Relaxed structures from a DFT study of these cases:
- an O vacancy with added H near the interface of amorphous HfO2 on amorphous InGa3Zn2O8
- an O vacancy near the interface of amorphous HfO2 on amorphous InGa3Zn2O8

They can include metastable forms and reference structures, such as a clean host or a free molecule. Learned potentials proposed many of the starting structures, and made any amorphous part.

A periodic cell (Ga30HHf40In10O159Zn20, charge +3), relaxed in r2SCAN:
260
Lattice="11 0 0 0 11 0 0 0 25.96" pbc="T T T"
Ga 0.935 4.817 0.224
O 0.703 1.325 0.338
Ga 1.886 9.357 0.554
O 4.592 5.731 0.739
O 4.348 10.99 0.659
O 0.566 8.093 0.857
O 3.525 8.46 0.905
Zn 4.852 1.887 0.987
O 10.364 5.83 0.954
In 9.779 2.455 1.065
O 7.782 9.949 1.322
Zn 7.367 0.843 1.731
O 1.917 5.522 1.69
O 7.256 5.871 1.715
Zn 7.149 7.978 1.782
In 9.877 9.8 1.815
O 1.141 10.387 1.941
Ga 1.484 1.317 2.081
Zn 5.779 4.585 2.063
Ga 4.575 9.786 2.096
O 3.236 2.047 2.163
O 6.288 2.642 2.17
O 0.675 3.072 2.317
Ga 0.599 6.796 2.281
O 9.428 0.865 2.431
O 9.093 7.775 2.352
Ga 8.967 5.638 2.542
In 3.556 6.779 2.451
O 8.99 3.743 2.572
Zn 2.729 3.855 2.701
O 5.311 8.093 2.863
O 5.857 0.07 2.974
O 1.812 7.876 3.164
O 4.325 4.917 3.397
O 3.446 10.194 3.508
Zn 7.61 2.92 3.64
O 10.666 5.833 3.568
Zn 4.156 1.05 3.682
Ga 1.609 9.692 3.725
Ga 0.231 4.094 3.816
O 1.247 0.815 4.033
O 10.372 9.665 3.99
O 8.251 6.063 4.327
In 10.149 0.829 4.447
In 9.107 7.983 4.491
Ga 6.81 10.682 4.48
O 1.955 4.275 4.582
Ga 5.512 7.898 4.719
O 7.151 8.921 4.74
O 8.076 1.034 4.886
O 3.582 6.929 4.887
O 10.343 3.01 5.007
O 3.797 2.096 5.204
O 6.791 3.558 5.243
Ga 3.53 5.07 5.157
Ga 7.301 5.252 5.62
O 1.688 9.339 5.588
O 5.967 6.484 5.777
In 1.97 1.469 5.909
O 5.913 0.347 5.964
Ga 2.845 8.07 6.099
Zn 5.142 2.972 6.194
O 4.639 8.773 6.383
O 10.896 0.394 6.492
O 9.781 7.961 6.464
Zn 0.053 9.383 6.601
Ga 7.47 1.298 6.685
Ga 10.491 3.525 6.749
O 4.095 4.555 6.874
Ga 4.752 10.506 7.077
O 3.047 0.17 7.309
O 1.117 2.808 7.279
O 9.088 2.456 7.444
O 10.519 5.217 7.449
O 7.927 5.375 7.408
Zn 5.761 7.359 7.44
O 6.34 2.412 7.674
Ga 9.125 6.802 7.706
O 2.139 7.39 7.668
O 8.29 10.906 7.714
Ga 9.941 0.772 8.02
Zn 1.155 5.776 8.051
O 7.448 7.886 8.311
O 0.467 9.753 8.609
In 7.788 3.673 8.675
O 5.698 10.599 8.678
Ga 4.256 4.665 8.786
Ga 7.353 9.68 8.833
Ga 2.206 10.423 8.763
O 4.631 6.666 8.888
Zn 1.834 2.608 8.975
O 3.829 2.891 9.236
Zn 5.505 1.637 9.295
O 10.118 7.143 9.341
Ga 2.923 7.429 9.398
O 2.469 5.489 9.549
O 3.463 9.242 9.457
O 6.076 4.595 9.74
O 10.157 1.14 9.766
O 2.013 0.787 9.935
Ga 10.973 8.691 10.018
O 7.4 2.074 10.175
In 6.267 6.663 10.244
O 8.579 9.955 10.347
O 8.867 4.257 10.511
O 6.238 8.848 10.536
O 1.228 3.204 10.72
Ga 9.577 5.972 10.732
O 1.508 7.84 10.679
Ga 4.719 9.961 10.673
Ga 8.606 0.823 10.858
O 4.843 0.813 10.972
Zn 0.535 0.478 11.16
O 8.129 6.957 11.192
In 3.175 2.051 11.315
Ga 1.92 4.926 11.315
Zn 7.091 3.585 11.412
O 0.059 5.386 11.618
Ga 7.825 8.77 11.575
H 6.223 0.723 11.769
O 3.504 4.051 11.82
O 10.972 9.562 11.792
In 10.384 3.234 11.878
O 5.181 6.588 12.026
O 7.085 0.538 12.269
O 9.866 1.186 12.27
O 4.287 9.466 12.395
Ga 1.077 7.995 12.55
O 2.034 0.888 12.723
Ga 4.797 4.96 12.685
O 2.08 6.291 12.857
O 6.167 3.734 13.02
Zn 5.543 8.187 13.168
O 7.487 8.591 13.314
O 0.997 3.484 13.367
O 10.48 7.331 13.372
Zn 10.076 10.47 13.37
Zn 3.05 10.29 13.52
O 9.457 4.276 13.562
Hf 0.201 5.41 13.849
O 1.961 8.611 14.107
Hf 6.882 0.735 14.291
Zn 8.863 7.615 14.393
Hf 1.299 1.806 14.451
O 4.319 5.133 14.495
O 8.583 10.692 14.643
Hf 3.119 6.87 14.726
O 4.892 7.838 14.945
O 5.189 1.792 14.955
O 0.231 10.896 14.961
O 10.483 2.31 15.248
Hf 5.674 3.792 15.175
O 7.867 2.156 15.334
O 1.635 5.612 15.312
O 5.865 10.378 15.302
O 2.812 10.906 15.342
Hf 9.053 3.956 15.628
O 7.225 4.966 15.568
O 10.119 5.704 15.599
O 2.43 2.66 15.744
Hf 9.543 0.79 16.057
O 8.008 7.831 16.067
Hf 1.302 9.488 16.205
Hf 6.154 8.638 16.412
Hf 4.457 0.485 16.452
O 2.571 7.713 16.558
O 10.897 7.99 16.667
Hf 0.668 6.104 17.042
O 0.137 3.906 17.113
O 5.366 3.894 17.126
O 10.228 10.317 17.373
Hf 1.953 3.103 17.588
O 8.502 4.227 17.596
O 5.468 7.11 17.571
O 4.728 9.683 17.551
O 6.018 1.091 17.67
Hf 6.865 5.508 17.783
Hf 9.112 8.424 17.764
O 2.164 10.1 17.834
O 9.401 1.734 17.858
O 7.439 9.621 17.894
O 3.546 1.747 17.973
O 2.297 5.051 18.003
Hf 3.602 8.043 18.409
O 1.002 1.579 18.549
O 8.228 6.785 18.639
Hf 10.029 3.559 18.833
Hf 5.361 2.748 18.858
O 10.755 5.719 18.866
O 1.651 7.565 19.04
Hf 10.254 0.38 19.168
Hf 6.621 10.991 19.334
Hf 2.754 0.37 19.423
O 6.161 4.683 19.441
O 10.123 8.402 19.538
O 3.848 6.46 19.703
O 7.045 2.054 19.826
Hf 1.796 5.662 19.95
O 4.751 0.893 20.034
O 3.451 9.415 20.017
O 0.916 3.786 20.069
O 8.534 10.763 20.11
O 8.89 4.467 20.211
O 0.869 10.685 20.218
O 9.965 2.034 20.41
O 4.223 3.404 20.422
Hf 9.464 6.433 20.423
Hf 0.9 8.708 20.611
O 6.261 9.752 20.96
O 2.425 1.567 21.108
Hf 4.768 5.297 21.183
Hf 7.661 3.267 21.334
O 0.405 6.709 21.288
O 8.108 7.655 21.306
Hf 0.626 2.303 21.498
O 2.682 5.532 21.756
Hf 8.212 9.596 21.835
Hf 4.456 9.011 21.858
Hf 4.269 1.986 22.026
O 6.661 4.885 21.99
O 5.356 7.154 22.014
O 10.349 9.395 21.979
O 2.364 8.374 22.085
O 9.148 5.642 22.416
O 6.276 2.124 22.503
O 4.267 10.931 22.509
O 4.297 3.961 22.901
Hf 7.295 6.653 22.944
O 8.75 2.808 22.957
O 0.519 3.503 23.062
Hf 1.711 6.72 23.11
O 0.502 0.933 23.189
O 7.305 8.678 23.501
O 8.769 10.748 23.494
Hf 10.767 10.147 23.779
Hf 9.697 4.397 23.892
O 3.233 1.7 24.002
O 0.442 8.189 23.989
O 4.347 8.901 24.003
Hf 7.163 2.179 24.416
O 3.187 6.346 24.407
O 0.385 5.771 24.516
O 5.876 5.949 24.475
Hf 1.328 2.188 24.633
Hf 3.988 10.84 24.552
O 6.133 0.287 24.668
O 8.594 6.497 24.698
Hf 4.214 4.468 24.793
O 1.974 10.275 24.937
O 8.101 3.894 25.104
Hf 7.577 9.957 25.155
O 5.489 2.986 25.403
Hf 10.276 7.338 25.4
Hf 4.719 7.45 25.362
O 10.743 3.484 25.5
O 2.394 3.816 25.465
O 9.683 9.398 25.502
Zn 7.285 5.473 25.82
O 8.259 1.251 25.887
O 6.37 8.384 25.957

A periodic cell (Ga30HHf40In10O159Zn20, charge +3), relaxed in r2SCAN:
260
Lattice="11 0 0 0 11 0 0 0 25.96" pbc="T T T"
O 6.386 8.354 0
O 0.683 1.286 0.324
Ga 0.939 4.774 0.254
Ga 1.891 9.335 0.568
O 4.358 10.987 0.66
O 4.597 5.709 0.764
O 0.536 8.109 0.882
O 3.539 8.45 0.903
Zn 4.874 1.88 0.998
In 9.748 2.453 1.032
O 10.378 5.815 0.97
O 7.802 9.923 1.32
Zn 7.38 0.818 1.722
O 1.924 5.534 1.695
O 7.258 5.847 1.73
Zn 7.152 7.969 1.781
In 9.894 9.798 1.791
O 1.171 10.396 1.95
Ga 1.481 1.322 2.054
O 3.239 2.044 2.144
Zn 5.754 4.584 2.082
Ga 4.578 9.792 2.094
O 6.318 2.667 2.18
O 0.692 3.104 2.244
Ga 0.612 6.806 2.292
O 9.425 0.881 2.417
O 9.084 7.756 2.36
In 3.559 6.789 2.452
O 9.082 3.776 2.625
Ga 8.968 5.69 2.563
Zn 2.697 3.847 2.666
O 5.869 0.08 2.939
O 5.309 8.101 2.866
O 1.829 7.909 3.142
O 4.26 4.914 3.402
O 3.467 10.216 3.522
Zn 7.64 2.942 3.64
O 10.691 5.856 3.589
Zn 4.174 1.067 3.675
Ga 0.098 4.065 3.73
Ga 1.626 9.725 3.724
O 10.36 9.693 3.944
O 1.234 0.899 4.014
In 10.132 0.827 4.444
O 8.271 6.103 4.361
In 9.1 8.037 4.492
Ga 6.811 10.736 4.467
O 1.877 4.112 4.613
Ga 5.511 7.963 4.715
O 7.145 8.978 4.743
O 8.048 1.113 4.849
O 3.504 6.917 4.894
O 10.308 3.013 5.015
O 3.86 2.216 5.128
Ga 3.415 5.075 5.123
O 6.83 3.608 5.256
O 1.642 9.364 5.562
In 1.932 1.925 5.729
Ga 7.303 5.316 5.658
O 5.937 6.532 5.761
O 5.856 0.45 5.882
Ga 2.803 8.104 6.07
Zn 5.125 3.144 6.163
O 4.588 8.861 6.304
O 10.763 0.438 6.481
O 9.733 8.092 6.465
Ga 7.373 1.478 6.618
Zn 0.045 9.48 6.617
Ga 10.347 3.656 6.732
O 3.963 4.629 6.853
Ga 4.617 10.641 6.927
O 2.951 0.365 7.199
O 0.966 2.917 7.276
O 10.533 5.39 7.28
O 7.925 5.447 7.437
Zn 5.734 7.445 7.401
O 8.967 2.589 7.455
O 8.123 0.031 7.665
O 6.251 2.541 7.655
Ga 9.151 6.85 7.651
O 2.086 7.52 7.669
Ga 9.777 0.905 7.932
Zn 1.161 5.839 8.004
O 7.386 8.002 8.286
O 0.498 9.813 8.609
O 5.515 10.735 8.573
Ga 7.137 9.797 8.698
Ga 2.189 10.618 8.685
In 7.636 3.769 8.839
Ga 4.163 4.767 8.757
Zn 1.738 2.766 8.938
O 4.59 6.877 8.858
Zn 5.281 1.717 9.127
O 3.701 2.984 9.177
O 10.125 7.242 9.296
Ga 2.943 7.59 9.353
O 2.443 5.59 9.484
O 3.371 9.443 9.518
O 5.895 4.757 9.575
O 9.999 1.03 9.717
O 1.924 0.943 9.904
Ga 0.182 8.633 9.945
H 9.373 10.216 9.993
O 7.265 2.136 10.189
O 9.093 4.352 10.248
In 6.215 6.729 10.205
O 8.457 10.098 10.304
O 6.192 9.043 10.455
O 1.156 3.382 10.691
Ga 9.54 6.07 10.655
O 1.61 7.822 10.723
Ga 4.664 10.147 10.721
O 4.731 1.035 10.943
Zn 0.465 0.549 11.043
Ga 8.534 1.057 10.968
O 8.09 7.074 11.143
In 3.02 2.243 11.298
Ga 1.864 5.131 11.303
Ga 7.71 8.837 11.533
O 3.463 4.241 11.719
O 0 5.605 11.653
O 10.993 9.61 11.689
Zn 6.149 2.219 11.82
In 10.321 3.42 11.811
O 5.25 6.662 12.053
O 10.005 1.314 12.225
O 7.29 0.674 12.37
O 4.302 9.638 12.442
Ga 1.061 8.069 12.595
Ga 4.817 5.012 12.654
O 2.11 1.051 12.823
O 2.03 6.393 12.877
O 5.852 3.552 13.088
Zn 5.458 8.274 13.213
O 0.966 3.672 13.326
O 7.353 8.931 13.265
Zn 10.338 10.63 13.351
O 9.372 4.355 13.491
O 10.454 7.512 13.493
Zn 3.042 10.415 13.612
Hf 0.088 5.54 13.889
O 1.972 8.687 14.119
Hf 7.074 0.427 14.319
Hf 1.337 2.078 14.443
O 4.199 5.155 14.439
Zn 8.875 8.206 14.379
Hf 3.097 6.902 14.731
O 8.883 10.432 14.685
O 0.444 0.064 14.971
O 5.351 1.598 14.971
O 4.918 7.775 14.973
O 10.512 2.432 15.236
Hf 5.311 3.648 15.211
O 8.056 1.854 15.325
O 1.601 5.639 15.28
Hf 8.867 3.888 15.449
O 5.992 10.181 15.398
O 6.986 4.689 15.543
O 2.972 10.704 15.515
O 2.646 2.747 15.724
O 10.112 5.498 15.682
Hf 9.726 0.791 16.044
O 8.047 7.764 16.026
Hf 1.344 9.469 16.274
Hf 4.617 0.337 16.488
Hf 6.197 8.464 16.504
O 2.607 7.676 16.584
O 10.947 7.878 16.665
Hf 0.709 5.986 17.059
O 0.346 3.793 17.204
O 5.22 3.767 17.203
O 10.375 10.232 17.339
O 8.551 4.102 17.497
O 5.487 6.923 17.594
O 6.139 0.996 17.719
Hf 2.131 3.055 17.656
O 4.837 9.567 17.679
Hf 6.876 5.331 17.785
Hf 9.181 8.295 17.751
O 9.515 1.637 17.86
O 7.522 9.486 17.939
O 2.213 9.918 17.946
O 3.635 1.579 17.964
O 2.388 5.034 18.027
Hf 3.615 7.966 18.447
O 1.135 1.469 18.54
O 8.258 6.656 18.59
Hf 10.094 3.473 18.784
Hf 5.412 2.604 18.906
O 10.791 5.633 18.882
O 1.683 7.482 19.089
Hf 10.325 0.279 19.168
Hf 2.803 0.276 19.442
Hf 6.69 10.867 19.352
O 6.271 4.509 19.465
O 10.152 8.314 19.541
O 3.89 6.385 19.753
O 7.111 1.933 19.877
Hf 1.83 5.588 19.977
O 4.798 0.815 20.068
O 1 3.698 20.056
O 3.493 9.323 20.076
O 8.604 10.667 20.115
O 8.95 4.37 20.185
O 0.908 10.608 20.259
O 10.047 1.948 20.378
O 4.242 3.339 20.427
Hf 9.486 6.346 20.415
Hf 0.932 8.63 20.637
O 6.305 9.678 21
O 2.464 1.487 21.124
Hf 4.771 5.226 21.226
Hf 7.679 3.228 21.314
O 0.421 6.63 21.31
O 8.131 7.582 21.301
Hf 0.671 2.238 21.493
O 2.7 5.465 21.792
Hf 8.259 9.523 21.846
Hf 4.49 8.951 21.885
Hf 4.292 1.92 22.041
O 6.671 4.834 22.003
O 10.382 9.314 22.003
O 5.374 7.09 22.051
O 2.379 8.309 22.12
O 9.155 5.568 22.4
O 6.29 2.087 22.511
O 4.293 10.877 22.53
O 4.308 3.905 22.923
Hf 7.313 6.597 22.943
O 8.755 2.769 22.957
O 0.533 3.453 23.058
Hf 1.723 6.663 23.133
O 0.526 0.886 23.194
O 7.342 8.618 23.513
O 8.796 10.7 23.491
Hf 10.797 10.1 23.789
Hf 9.715 4.347 23.886
O 3.247 1.657 24.014
O 0.473 8.143 24.022
O 4.359 8.856 24.026
Hf 7.171 2.142 24.407
O 3.208 6.298 24.425
O 0.396 5.726 24.532
O 5.899 5.896 24.502
Hf 1.339 2.153 24.631
Hf 3.997 10.798 24.564
O 6.149 0.25 24.666
O 8.618 6.427 24.692
Hf 4.223 4.426 24.807
O 1.981 10.241 24.946
O 8.144 3.829 25.144
Hf 7.595 9.922 25.148
O 5.512 2.955 25.411
Hf 10.284 7.294 25.407
Hf 4.741 7.406 25.371
O 10.761 3.454 25.496
O 2.407 3.776 25.492
O 9.691 9.36 25.498
Zn 7.312 5.415 25.836
O 8.267 1.204 25.881

A periodic cell (Ga30HHf40In10O159Zn20, charge +3), relaxed in r2SCAN:
260
Lattice="11 0 0 0 11 0 0 0 25.96" pbc="T T T"
O 0.702 1.292 0.321
Ga 0.939 4.751 0.289
Ga 1.891 9.334 0.57
O 4.361 10.986 0.669
O 4.589 5.705 0.764
O 0.545 8.096 0.884
O 3.538 8.449 0.911
Zn 4.863 1.881 1.005
In 9.723 2.47 1.027
O 10.381 5.804 0.972
O 7.794 9.917 1.328
Zn 7.373 0.809 1.739
O 1.929 5.54 1.713
O 7.255 5.867 1.722
Zn 7.147 7.971 1.789
In 9.891 9.792 1.797
O 1.161 10.396 1.941
Ga 1.475 1.343 2.052
Zn 5.758 4.602 2.077
Ga 4.586 9.799 2.111
O 3.235 2.06 2.158
O 6.277 2.677 2.187
O 0.678 3.128 2.237
Ga 0.601 6.804 2.301
O 9.434 0.876 2.388
O 9.084 7.758 2.375
In 3.554 6.807 2.457
O 9.008 3.765 2.587
Ga 8.952 5.667 2.578
Zn 2.746 3.863 2.715
O 5.317 8.108 2.875
O 5.862 0.088 2.972
O 1.807 7.903 3.174
O 4.306 4.963 3.433
O 3.454 10.214 3.521
Zn 7.601 2.946 3.632
O 10.656 5.858 3.586
Zn 4.142 1.069 3.697
Ga 1.609 9.73 3.716
Ga 0.187 4.102 3.756
O 1.228 0.894 3.995
O 10.352 9.703 3.963
In 10.127 0.859 4.407
O 8.232 6.083 4.372
In 9.081 8.027 4.497
Ga 6.798 10.738 4.507
O 1.912 4.262 4.573
Ga 5.5 7.939 4.736
O 8.045 1.132 4.795
O 7.129 8.977 4.772
O 3.561 7.005 4.902
O 10.332 3.041 4.985
Ga 3.442 5.152 5.147
O 3.767 2.187 5.167
O 6.83 3.549 5.316
O 1.666 9.439 5.577
Ga 7.284 5.292 5.689
O 5.939 6.529 5.812
O 5.874 0.49 5.929
In 1.896 1.68 5.85
Ga 2.83 8.177 6.088
Zn 5.043 3.106 6.2
O 4.62 8.883 6.371
O 10.858 0.502 6.455
Ga 7.403 1.63 6.545
O 9.741 8.108 6.459
Zn 0.038 9.502 6.601
Ga 10.386 3.693 6.698
O 3.969 4.655 6.867
Ga 4.711 10.636 7.026
O 3.024 0.341 7.282
O 0.985 2.92 7.271
O 10.511 5.418 7.269
O 8.966 2.652 7.386
O 8.202 0.114 7.536
O 7.899 5.473 7.465
Zn 5.76 7.464 7.459
O 2.076 7.541 7.648
O 6.237 2.566 7.674
Ga 9.104 6.902 7.667
Ga 9.823 0.98 7.897
Zn 1.113 5.891 8.015
O 7.439 8.062 8.255
O 0.466 9.877 8.602
Ga 7.394 9.867 8.646
Ga 2.179 10.592 8.723
O 5.655 10.695 8.676
In 7.647 3.783 8.847
Ga 4.162 4.788 8.772
Zn 1.732 2.789 8.949
O 4.57 6.856 8.884
Zn 5.347 1.781 9.195
O 3.704 2.994 9.194
O 10.109 7.267 9.297
Ga 2.892 7.577 9.344
O 2.399 5.612 9.5
O 3.405 9.419 9.468
O 5.891 4.747 9.622
O 10.007 1.286 9.656
O 1.93 0.924 9.94
Ga 0.021 8.756 9.969
O 7.27 2.117 10.185
O 8.485 10.089 10.233
O 9.071 4.382 10.251
In 6.18 6.709 10.285
Ga 4.788 10.172 10.501
O 6.103 8.882 10.596
O 1.145 3.368 10.699
Ga 9.518 6.098 10.659
O 1.543 7.942 10.683
Zn 0.352 0.554 10.908
Ga 8.538 0.916 10.858
O 4.751 0.994 10.966
O 8.075 7.091 11.175
In 3.028 2.215 11.303
Ga 1.835 5.105 11.313
Ga 7.752 8.915 11.459
O 10.979 5.606 11.646
O 3.438 4.22 11.72
O 10.957 9.645 11.726
Zn 6.226 2.23 11.845
In 10.276 3.393 11.765
H 3.564 8.791 12.043
O 5.167 6.64 12.112
O 9.985 1.292 12.177
O 4.124 9.534 12.315
O 7.299 0.66 12.366
Ga 0.993 8.065 12.56
Ga 4.767 4.973 12.685
O 2.026 6.417 12.833
O 2.212 1.114 12.921
O 5.813 3.528 13.113
Zn 5.625 8.171 13.244
O 7.381 8.984 13.223
O 0.953 3.694 13.309
Zn 10.367 10.702 13.349
O 9.342 4.335 13.466
O 10.428 7.502 13.488
Zn 2.936 10.448 13.663
Hf 0.047 5.532 13.869
O 1.965 8.698 14.055
Hf 7.109 0.401 14.31
Zn 8.88 8.256 14.369
Hf 1.355 2.151 14.47
O 4.16 5.146 14.465
Hf 3.078 6.908 14.708
O 8.923 10.426 14.692
O 0.489 0.1 14.983
O 5.363 1.575 14.977
O 4.906 7.789 14.952
O 10.502 2.45 15.225
Hf 5.245 3.616 15.241
O 1.573 5.655 15.245
O 8.069 1.833 15.326
Hf 8.825 3.873 15.419
O 6.009 10.161 15.385
O 6.939 4.656 15.552
O 3.004 10.629 15.564
O 10.092 5.465 15.673
O 2.698 2.777 15.751
Hf 9.752 0.798 16.045
O 8.045 7.773 16.007
Hf 1.337 9.461 16.306
Hf 4.645 0.323 16.495
Hf 6.197 8.452 16.514
O 2.603 7.676 16.565
O 10.944 7.855 16.665
Hf 0.699 5.955 17.04
O 5.203 3.746 17.231
O 0.372 3.765 17.198
O 10.392 10.22 17.335
O 8.55 4.08 17.481
O 5.484 6.899 17.578
O 6.155 0.975 17.731
Hf 2.151 3.05 17.706
Hf 9.18 8.275 17.747
O 4.838 9.549 17.68
Hf 6.869 5.303 17.782
O 9.523 1.62 17.863
O 7.52 9.463 17.949
O 3.645 1.551 17.972
O 2.388 5.048 18.011
O 2.204 9.881 17.978
Hf 3.609 7.95 18.446
O 1.148 1.436 18.532
O 8.257 6.637 18.576
Hf 10.093 3.459 18.768
Hf 5.423 2.581 18.924
O 10.791 5.616 18.872
O 1.686 7.476 19.098
Hf 10.341 0.264 19.17
Hf 6.705 10.852 19.369
Hf 2.817 0.253 19.453
O 6.285 4.487 19.471
O 10.151 8.301 19.537
O 3.892 6.368 19.75
O 7.126 1.917 19.889
O 1.04 3.669 20.012
Hf 1.831 5.583 19.971
O 4.811 0.801 20.079
O 3.52 9.307 20.076
O 8.62 10.653 20.122
O 8.958 4.353 20.176
O 0.915 10.595 20.274
O 10.066 1.941 20.37
O 4.243 3.328 20.427
Hf 9.484 6.332 20.41
Hf 0.925 8.617 20.647
O 6.316 9.672 21.017
O 2.473 1.474 21.122
Hf 4.766 5.216 21.233
Hf 7.684 3.226 21.321
O 0.416 6.611 21.307
O 8.135 7.571 21.3
Hf 0.683 2.231 21.489
O 2.697 5.453 21.788
Hf 4.494 8.941 21.892
Hf 8.269 9.512 21.858
O 6.666 4.825 22.008
O 10.387 9.3 22.012
Hf 4.296 1.911 22.051
O 5.376 7.08 22.051
O 2.38 8.294 22.117
O 9.149 5.546 22.387
O 6.29 2.082 22.512
O 4.289 10.867 22.534
O 4.305 3.899 22.927
Hf 7.316 6.587 22.943
O 8.753 2.764 22.964
O 0.535 3.454 23.043
Hf 1.724 6.647 23.138
O 0.53 0.882 23.189
O 7.356 8.604 23.52
O 8.806 10.692 23.498
Hf 10.808 10.093 23.798
Hf 9.717 4.346 23.891
O 3.251 1.65 24.016
O 0.48 8.133 24.025
O 4.36 8.849 24.031
Hf 7.167 2.134 24.412
O 3.217 6.294 24.419
O 0.401 5.714 24.537
O 5.905 5.892 24.507
Hf 1.342 2.155 24.628
Hf 4 10.79 24.57
O 6.146 0.239 24.659
O 8.634 6.402 24.682
Hf 4.223 4.423 24.814
O 1.979 10.232 24.943
O 8.152 3.815 25.159
Hf 7.598 9.92 25.155
O 5.511 2.949 25.409
Hf 10.293 7.281 25.411
Hf 4.746 7.401 25.379
O 10.764 3.444 25.491
O 2.407 3.775 25.496
O 9.695 9.35 25.506
Zn 7.323 5.408 25.837
O 8.249 1.19 25.886
O 6.388 8.351 25.957
